Relaxed crystal structures

LiCuZrTe3 (C2/m), relaxed in r2SCAN:
{"group": "C2/m", "cell": {"a": 20.667, "b": 4.118, "c": 7.584, "beta": 91.8}, "sites": [["Li", "4i", 0.1956, 0, 0.4522], ["Cu", "4i", 0.4585, 0, 0.8609], ["Zr", "4i", 0.1468, 0, 0.0458], ["Te", "4i", 0.0694, 0, 0.3347], ["Te", "4i", 0.2613, 0, 0.784], ["Te", "4i", 0.4116, 0, 0.1717]]}

LiCuZrTe3 (Pnma), relaxed in r2SCAN:
{"group": "Pnma", "cell": {"a": 11.157, "b": 4.055, "c": 14.264}, "sites": [["Li", "4c", 0.8573, 0.25, 0.0306], ["Zr", "4c", 0.0161, 0.25, 0.7527], ["Cu", "4c", 0.2758, 0.25, 0.2273], ["Te", "4c", 0.086, 0.25, 0.1174], ["Te", "4c", 0.45, 0.25, 0.1142], ["Te", "4c", 0.2476, 0.25, 0.8397]]}
